Relaxed structures: P3121 BeF2(10-10) on I-42d SiO2(101)

2 cells of BeF2(10-10) on 2 of SiO2(101), with [0001] along [010]; the film is strained by −4.1% and −4.8% in the plane and +3.2% along its normal. The learned potential PET-MAD placed the film on the substrate, for up to three pairs of terminations. DFT then relaxed up to 6 Å on each side of the interface, with the rest of the substrate held and the rest of the film rigid, and the same atoms of each slab alone.

The interface (30 Be, 60 F, 40 O and 20 Si atoms), relaxed in r2SCAN+rVV10:
150
Lattice="4.8856 0 0 0 8.7825 0 0 0 56" pbc="T T F"
O 2.975 2.514 7.28
Si 2.403 2.222 8.673
O 1.163 1.141 8.85
O 3.547 5.538 8.882
Si 4.617 6.591 9.335
O 4.251 8.094 9.37
O 1.742 3.575 9.458
O 1.177 6.148 9.707
Si 4.835 0.843 9.829
O 3.536 1.757 9.819
Si 2.328 4.968 9.847
O 0.502 0.658 11.34
O 2.955 5.136 11.327
Si 0 0.629 12.874
O 1.221 3.969 12.944
Si 2.443 5.02 12.874
O 3.664 8.36 12.944
O 4.359 2.066 13.382
O 1.916 6.458 13.382
O 1.221 0.164 13.82
O 3.664 4.555 13.82
Si 0 3.504 13.889
Si 2.443 7.895 13.889
O 0.527 3.425 15.412
O 2.97 7.816 15.412
Si 0 3.347 16.934
Si 2.443 7.738 16.934
O 3.664 2.295 17.003
O 1.221 6.687 17.003
O 1.916 0.393 17.441
O 4.359 4.784 17.441
Si 2.443 1.831 17.949
O 1.221 2.882 17.88
Si 0 6.222 17.949
O 3.664 7.273 17.88
O 2.97 1.752 19.471
O 0.527 6.143 19.471
Si 2.443 1.673 20.994
Si 0 6.065 20.994
O 1.221 0.622 21.063
O 3.664 5.013 21.063
O 1.916 3.111 21.501
O 4.359 7.502 21.501
O 3.662 1.207 21.942
O 1.222 5.601 21.94
Si 4.882 0.156 21.99
Si 2.447 4.551 22.028
O 0.532 0.032 23.503
O 2.971 4.528 23.559
Si 4.858 0.095 25.005
Si 2.52 4.412 25.114
O 1.297 3.381 25.185
O 3.668 7.795 25.197
O 4.32 1.55 25.37
O 1.98 5.862 25.664
O 3.776 4 26.035
Si 2.378 7.358 26.019
O 1.188 8.41 25.962
Si 0.068 2.865 26.12
O 0.561 2.506 27.567
F 2.748 7.447 27.617
F 0.075 6.705 28.304
F 1.956 4.821 28.547
F 4.484 0.295 28.689
Be 4.787 1.868 28.781
Be 3.892 7.711 28.825
F 3.29 2.422 28.891
Be 0.671 5.497 29.103
Be 3.004 3.877 29.277
F 4.384 4.555 29.269
F 0.758 1.998 30.132
F 3.068 7.497 30.131
F 0.965 6.144 30.461
F 2.527 3.794 30.733
Be 1.895 7.111 31.177
Be 1.478 2.784 31.257
F 1.002 8.272 31.733
F 0.414 3.703 31.866
F 2.25 1.973 32.369
F 2.461 6.328 32.365
F 4.641 1.402 32.931
Be 0.289 8.742 33.048
F 4.755 5.803 33.091
Be 0.128 4.307 33.221
Be 3.361 2.125 33.455
Be 3.47 6.524 33.501
F 3.879 7.999 33.487
F 3.757 3.587 33.739
F 1.29 4.175 34.208
F 1.29 8.566 34.208
F 2.941 1.565 34.838
F 2.941 5.957 34.838
Be 1.808 0.661 35.363
Be 1.808 5.053 35.363
F 0.684 1.577 35.89
F 0.684 5.969 35.89
F 2.319 4.177 36.522
F 2.319 8.568 36.522
F 4.652 3.56 37.075
F 4.652 7.952 37.075
Be 0.198 2.106 37.247
Be 0.198 6.497 37.247
Be 3.412 4.3 37.603
Be 3.412 8.691 37.603
F 3.839 1.366 37.769
F 3.839 5.757 37.769
F 1.29 1.979 38.33
F 1.29 6.37 38.33
F 2.941 3.761 38.96
F 2.941 8.152 38.96
Be 1.808 2.857 39.485
Be 1.808 7.248 39.485
F 0.684 3.773 40.012
F 0.684 8.164 40.012
F 2.319 1.981 40.644
F 2.319 6.372 40.644
F 4.652 1.365 41.197
F 4.652 5.756 41.197
Be 0.198 4.301 41.369
Be 0.198 8.692 41.369
Be 3.412 2.104 41.724
Be 3.412 6.496 41.724
F 3.839 3.561 41.891
F 3.839 7.952 41.891
F 1.29 4.175 42.452
F 1.29 8.566 42.452
F 2.949 1.556 43.083
F 2.949 5.947 43.083
Be 1.854 0.612 43.621
Be 1.854 5.003 43.621
F 0.751 1.5 44.257
F 0.751 5.891 44.257
F 2.432 4.04 44.685
F 2.432 8.431 44.685
F 4.75 3.514 45.52
F 4.75 7.906 45.52
Be 0.204 2.013 45.595
Be 0.204 6.404 45.595
Be 3.42 4.228 45.857
Be 3.42 8.619 45.857
F 3.775 1.32 45.974
F 3.775 5.711 45.974
F 1.236 1.842 46.736
F 1.236 6.233 46.736
F 2.804 3.733 47.176
F 2.804 8.124 47.176
Be 1.593 2.99 47.689
Be 1.593 7.381 47.689
F 0.747 3.429 48.711
F 0.747 7.82 48.711

The strained slab of P3121 BeF2(10-10) alone (30 Be and 60 F atoms), relaxed in r2SCAN+rVV10:
90
Lattice="4.8856 0 0 0 8.7825 0 0 0 33.6" pbc="T T F"
F 3.811 3.156 6.602
F 2.206 7.288 6.585
F 1.629 4.825 6.682
F 4.655 6.995 6.718
F 3.64 0.599 7.035
Be 1.114 6.297 7.106
Be 2.913 4.23 7.317
Be 3.465 7.824 7.307
Be 3.855 1.986 7.649
F 3.581 5.053 8.275
F 2.515 2.625 8.393
F 0.172 1.917 8.633
F 1.118 6.277 8.629
F 3.137 7.781 8.844
Be 1.382 2.489 9.497
Be 1.912 7.145 9.586
F 0.863 3.809 10.062
F 0.922 8.248 10.088
F 2.197 1.822 10.677
F 2.358 6.287 10.764
F 4.62 1.358 11.239
F 4.73 5.774 11.306
Be 0.242 4.308 11.385
Be 0.248 8.694 11.396
Be 3.339 2.082 11.729
F 3.807 3.551 11.748
Be 3.458 6.476 11.799
F 3.857 7.955 11.854
F 1.288 4.179 12.519
F 1.288 8.57 12.519
F 2.94 1.569 13.149
F 2.94 5.961 13.149
Be 1.806 0.665 13.674
Be 1.806 5.056 13.674
F 0.682 1.581 14.201
F 0.682 5.973 14.201
F 2.318 4.181 14.833
F 2.318 8.572 14.833
F 4.651 3.564 15.386
F 4.651 7.955 15.386
Be 0.196 2.11 15.558
Be 0.196 6.501 15.558
Be 3.41 4.304 15.914
Be 3.41 8.695 15.914
F 3.837 1.37 16.08
F 3.837 5.761 16.08
F 1.288 1.983 16.641
F 1.288 6.374 16.641
F 2.94 3.765 17.271
F 2.94 8.156 17.271
Be 1.806 2.861 17.796
Be 1.806 7.252 17.796
F 0.682 3.777 18.323
F 0.682 8.168 18.323
F 2.318 1.985 18.955
F 2.318 6.376 18.955
F 4.651 1.369 19.508
F 4.651 5.76 19.508
Be 0.196 4.305 19.68
Be 0.196 8.696 19.68
Be 3.41 2.108 20.035
Be 3.41 6.5 20.035
F 3.837 3.565 20.202
F 3.837 7.957 20.202
F 1.288 4.179 20.763
F 1.288 8.57 20.763
F 2.948 1.56 21.394
F 2.948 5.951 21.394
Be 1.852 0.616 21.932
Be 1.852 5.007 21.932
F 0.75 1.504 22.568
F 0.75 5.895 22.568
F 2.431 4.044 22.996
F 2.431 8.435 22.996
F 4.749 3.518 23.831
F 4.749 7.91 23.831
Be 0.203 2.017 23.906
Be 0.203 6.408 23.906
Be 3.418 4.232 24.168
Be 3.418 8.623 24.168
F 3.774 1.324 24.284
F 3.774 5.715 24.284
F 1.234 1.846 25.047
F 1.234 6.237 25.047
F 2.803 3.737 25.487
F 2.803 8.129 25.487
Be 1.591 2.994 26
Be 1.591 7.386 26
F 0.745 3.433 27.022
F 0.745 7.824 27.022

The interface (30 Be, 60 F, 40 O and 20 Si atoms), relaxed in r2SCAN+rVV10:
150
Lattice="4.8856 0 0 0 8.7825 0 0 0 53.76" pbc="T T F"
O 2.975 2.514 6.521
Si 2.403 2.222 7.913
O 1.163 1.141 8.09
O 3.547 5.538 8.122
Si 4.617 6.591 8.575
O 4.251 8.094 8.611
O 1.742 3.575 8.698
O 1.177 6.148 8.947
Si 4.835 0.843 9.069
O 3.536 1.757 9.059
Si 2.328 4.968 9.088
O 0.502 0.658 10.58
O 2.955 5.136 10.567
Si 0 0.629 12.114
Si 2.443 5.02 12.114
O 1.221 3.969 12.184
O 3.664 8.36 12.184
O 4.359 2.066 12.622
O 1.916 6.458 12.622
O 1.221 0.164 13.06
Si 0 3.504 13.129
O 3.664 4.555 13.06
Si 2.443 7.895 13.129
O 0.527 3.425 14.652
O 2.97 7.816 14.652
O 3.664 2.295 16.244
Si 0 3.347 16.174
O 1.221 6.687 16.244
Si 2.443 7.738 16.174
O 1.916 0.393 16.682
O 4.359 4.784 16.682
O 1.221 2.882 17.12
O 3.664 7.273 17.12
Si 2.443 1.831 17.189
Si 0 6.222 17.189
O 2.97 1.752 18.712
O 0.527 6.143 18.712
Si 2.443 1.673 20.234
Si 0 6.065 20.234
O 1.221 0.622 20.303
O 3.664 5.013 20.303
O 1.916 3.111 20.742
O 4.359 7.502 20.742
O 3.662 1.206 21.183
Si 2.44 4.549 21.236
O 1.223 5.604 21.178
Si 0.002 0.159 21.26
O 2.98 4.458 22.749
O 0.512 0.106 22.8
O 1.027 3.469 24.212
Si 2.331 4.41 24.221
Si 4.864 0.084 24.328
O 3.631 7.82 24.384
O 1.835 5.895 24.644
O 4.376 1.506 24.868
O 3.475 3.932 25.245
Si 2.383 7.278 25.225
Si 4.807 3.003 25.317
O 1.173 8.34 25.304
F 2.846 7.014 26.72
O 0.541 3.123 26.771
F 2.838 0.953 27.401
Be 0.941 3.804 27.981
Be 1.81 0.257 28.061
F 0.464 0.825 28.437
F 0.485 5.199 28.429
F 2.046 3.323 28.928
F 2.069 7.87 29.022
F 4.427 2.881 29.57
F 4.439 7.263 29.623
Be 4.792 1.379 29.745
Be 4.803 5.786 29.734
Be 3.099 3.589 30.012
F 3.473 5.069 30.098
Be 3.159 7.969 30.097
F 3.527 0.676 30.259
F 0.967 1.258 30.868
F 0.919 5.599 30.899
F 2.642 3.066 31.388
F 2.646 7.406 31.429
Be 1.526 2.164 31.98
Be 1.501 6.531 31.983
F 0.409 3.084 32.52
F 0.401 7.474 32.518
F 2.053 1.303 33.148
F 2.053 5.694 33.148
F 4.386 0.686 33.702
F 4.386 5.078 33.702
Be 4.817 3.623 33.874
Be 4.817 8.014 33.874
Be 3.145 1.426 34.229
Be 3.145 5.818 34.229
F 3.572 2.883 34.396
F 3.572 7.274 34.396
F 1.023 3.497 34.956
F 1.023 7.888 34.956
F 2.675 0.887 35.586
F 2.675 5.279 35.586
Be 1.541 4.374 36.112
Be 1.541 8.766 36.112
F 0.417 0.899 36.639
F 0.417 5.291 36.639
F 2.053 3.499 37.27
F 2.053 7.89 37.27
F 4.386 2.882 37.824
F 4.386 7.273 37.824
Be 4.817 1.427 37.996
Be 4.817 5.819 37.996
Be 3.145 3.622 38.351
Be 3.145 8.013 38.351
F 3.572 0.688 38.518
F 3.572 5.079 38.518
F 1.023 1.301 39.078
F 1.023 5.692 39.078
F 2.675 3.083 39.708
F 2.675 7.474 39.708
Be 1.541 2.179 40.234
Be 1.541 6.57 40.234
F 0.417 3.095 40.761
F 0.417 7.486 40.761
F 2.053 1.303 41.392
F 2.053 5.694 41.392
F 4.386 0.686 41.946
F 4.386 5.078 41.946
Be 4.832 3.621 42.121
Be 4.832 8.012 42.121
Be 3.137 1.436 42.472
Be 3.137 5.827 42.472
F 3.581 2.891 42.646
F 3.581 7.282 42.646
F 1.056 3.439 43.183
F 1.056 7.831 43.183
F 2.578 0.945 43.817
F 2.578 5.336 43.817
Be 1.565 4.307 44.355
Be 1.565 8.698 44.355
F 0.334 0.521 45.026
F 0.334 4.912 45.026
F 2.311 3.479 45.439
F 2.311 7.871 45.439
F 4.406 2.44 46.243
F 4.406 6.832 46.243
Be 3.434 3.522 46.405
Be 3.434 7.913 46.405
Be 0.272 1.111 46.513
Be 0.272 5.502 46.513
F 1.569 1.234 47.137
F 1.569 5.625 47.137
F 4.021 0.227 47.208
F 4.021 4.618 47.208

The strained slab of P3121 BeF2(10-10) alone (30 Be and 60 F atoms), relaxed in r2SCAN+rVV10:
90
Lattice="4.8856 0 0 0 8.7825 0 0 0 34.56" pbc="T T F"
F 2.175 4.548 6.994
F 2.81 0.752 7.57
Be 1.571 4.365 8.229
Be 1.832 0.216 8.407
F 0.556 0.892 8.845
F 0.499 5.26 8.832
F 2.077 3.397 9.309
F 2.116 7.779 9.302
F 4.434 2.885 10.029
Be 4.804 1.403 10.144
F 4.476 7.275 10.062
Be 4.823 5.784 10.159
Be 3.123 3.589 10.426
Be 3.155 7.957 10.44
F 3.484 0.68 10.517
F 3.486 5.084 10.515
F 0.912 1.222 11.322
F 0.932 5.595 11.324
F 2.606 3.059 11.775
F 2.612 7.444 11.783
Be 1.499 2.167 12.391
Be 1.501 6.555 12.393
F 0.401 3.105 12.937
F 0.401 7.493 12.936
F 2.059 1.335 13.565
F 2.059 5.726 13.565
F 4.392 0.719 14.119
F 4.392 5.11 14.119
Be 4.823 3.655 14.291
Be 4.823 8.046 14.291
Be 3.151 1.458 14.646
Be 3.151 5.85 14.646
F 3.579 2.915 14.813
F 3.579 7.306 14.813
F 1.03 3.529 15.373
F 1.03 7.92 15.373
F 2.681 0.919 16.003
F 2.681 5.311 16.003
Be 1.548 0.015 16.528
Be 1.548 4.406 16.528
F 0.423 0.931 17.056
F 0.423 5.323 17.056
F 2.059 3.531 17.687
F 2.059 7.922 17.687
F 4.392 2.914 18.241
F 4.392 7.306 18.241
Be 4.823 1.46 18.413
Be 4.823 5.851 18.413
Be 3.151 3.654 18.768
Be 3.151 8.045 18.768
F 3.579 0.72 18.935
F 3.579 5.111 18.935
F 1.03 1.333 19.495
F 1.03 5.724 19.495
F 2.681 3.115 20.125
F 2.681 7.506 20.125
Be 1.548 2.211 20.65
Be 1.548 6.602 20.65
F 0.423 3.127 21.178
F 0.423 7.518 21.178
F 2.059 1.335 21.809
F 2.059 5.726 21.809
F 4.392 0.719 22.363
F 4.392 5.11 22.363
Be 4.838 3.653 22.537
Be 4.838 8.044 22.537
Be 3.144 1.468 22.889
Be 3.144 5.859 22.889
F 3.587 2.923 23.063
F 3.587 7.314 23.063
F 1.063 3.472 23.6
F 1.063 7.863 23.6
F 2.584 0.977 24.233
F 2.584 5.368 24.233
Be 1.571 4.339 24.772
Be 1.571 8.73 24.772
F 0.341 0.553 25.443
F 0.341 4.944 25.443
F 2.317 3.511 25.855
F 2.317 7.903 25.855
F 4.413 2.473 26.66
F 4.413 6.864 26.66
Be 3.44 3.554 26.822
Be 3.44 7.945 26.822
Be 0.279 1.143 26.93
Be 0.279 5.534 26.93
F 4.028 0.259 27.625
F 1.575 1.266 27.553
F 4.028 4.65 27.625
F 1.575 5.657 27.553

The interface (30 Be, 60 F, 40 O and 20 Si atoms), relaxed in r2SCAN+rVV10:
150
Lattice="4.8856 0 0 0 8.7825 0 0 0 56" pbc="T T F"
O 3.47 1.858 6.756
O 1.534 0.347 8.069
Si 2.911 1.29 8.051
O 3.865 0.23 8.948
Si 0.498 8.667 9.139
O 2.578 2.36 9.312
O 0.556 7.126 9.653
O 0.921 0.889 10.747
Si 2.224 2.092 10.819
O 3.499 5.453 10.829
Si 4.723 6.504 10.982
O 1.781 3.452 11.551
O 3.388 1.499 11.77
O 1.038 5.882 11.841
O 4.134 7.805 11.764
Si 2.342 4.955 11.87
Si 4.638 0.527 11.955
O 0.527 0.708 13.35
O 2.97 5.099 13.35
Si 0 0.629 14.872
O 1.221 3.969 14.942
Si 2.443 5.02 14.872
O 3.664 8.36 14.942
O 4.359 2.066 15.38
O 1.916 6.458 15.38
O 1.221 0.164 15.818
O 3.664 4.555 15.818
Si 0 3.504 15.887
Si 2.443 7.895 15.887
O 0.527 3.425 17.41
O 2.97 7.816 17.41
Si 0 3.347 18.932
Si 2.443 7.738 18.932
O 3.664 2.295 19.002
O 1.221 6.687 19.002
O 1.916 0.393 19.44
O 4.359 4.784 19.44
Si 2.443 1.831 19.947
O 1.221 2.882 19.878
Si 0 6.222 19.947
O 3.664 7.273 19.878
O 2.97 1.752 21.47
O 0.527 6.143 21.47
O 1.018 0.837 23.003
Si 2.36 1.725 22.961
Si 0.23 6.087 23.055
O 4.036 4.92 23.33
O 2.029 3.226 23.449
O 4.519 7.483 23.586
O 3.457 1.084 23.935
O 1.594 5.768 23.86
Si 4.812 0.219 24.029
Si 2.655 4.575 24.075
O 0.406 0.297 25.563
O 2.967 4.345 25.662
O 1.044 2.728 26.324
Si 2.542 3.147 26.644
O 3.535 1.919 26.73
Si 0.198 1.379 26.756
O 0.629 0.875 28.171
F 2.523 3.792 28.174
F 2.186 7.259 28.793
F 4.583 2.901 29.399
Be 4.845 1.292 29.466
F 4.576 7.443 29.526
F 3.38 0.743 29.684
Be 3.324 3.667 29.656
Be 3.061 8.002 29.677
F 3.751 5.127 29.888
Be 0.004 6.093 29.919
F 2.434 3.119 30.745
F 0.785 1.176 30.8
F 1.129 5.712 30.79
F 2.787 7.614 31.222
Be 1.509 2.218 31.656
Be 1.73 6.725 31.839
F 0.508 3.23 32.295
F 0.561 7.59 32.35
F 2.282 1.526 32.821
F 2.291 5.819 32.942
F 4.585 0.888 33.526
F 4.622 5.281 33.536
Be 0.098 3.795 33.663
Be 0.087 8.198 33.674
Be 3.301 1.622 33.988
Be 3.352 5.997 34.036
F 3.712 3.088 34.177
F 3.715 7.474 34.19
F 1.192 3.655 34.731
F 1.192 8.046 34.731
F 2.843 1.045 35.361
F 2.843 5.437 35.361
Be 1.71 0.141 35.886
Be 1.71 4.532 35.886
F 0.586 1.057 36.413
F 0.586 5.449 36.413
F 2.221 3.657 37.045
F 2.221 8.048 37.045
F 4.554 3.04 37.598
F 4.554 7.431 37.598
Be 0.099 1.585 37.77
Be 0.099 5.977 37.77
Be 3.314 3.78 38.125
Be 3.314 8.171 38.125
F 3.741 0.846 38.292
F 3.741 5.237 38.292
F 1.192 1.459 38.853
F 1.192 5.851 38.853
F 2.843 3.241 39.482
F 2.843 7.632 39.482
Be 1.71 2.337 40.008
Be 1.71 6.728 40.008
F 0.586 3.253 40.535
F 0.586 7.644 40.535
F 2.221 1.461 41.166
F 2.221 5.852 41.166
F 4.554 0.845 41.72
F 4.554 5.236 41.72
Be 0.099 3.781 41.892
Be 0.099 8.172 41.892
Be 3.314 1.584 42.247
Be 3.314 5.976 42.247
F 3.741 3.041 42.414
F 3.741 7.432 42.414
F 1.192 3.655 42.975
F 1.192 8.046 42.975
F 2.851 1.036 43.605
F 2.851 5.427 43.605
Be 1.756 0.092 44.144
Be 1.756 4.483 44.144
F 0.654 0.98 44.779
F 0.654 5.371 44.779
F 2.334 3.52 45.208
F 2.334 7.911 45.208
F 4.652 2.994 46.042
F 4.652 7.386 46.042
Be 0.106 1.493 46.117
Be 0.106 5.884 46.117
Be 3.322 3.708 46.38
Be 3.322 8.099 46.38
F 3.677 0.8 46.496
F 3.677 5.191 46.496
F 1.137 1.322 47.259
F 1.137 5.713 47.259
F 2.707 3.213 47.698
F 2.707 7.604 47.698
Be 1.495 2.47 48.212
Be 1.495 6.861 48.212
F 0.649 2.909 49.233
F 0.649 7.3 49.233
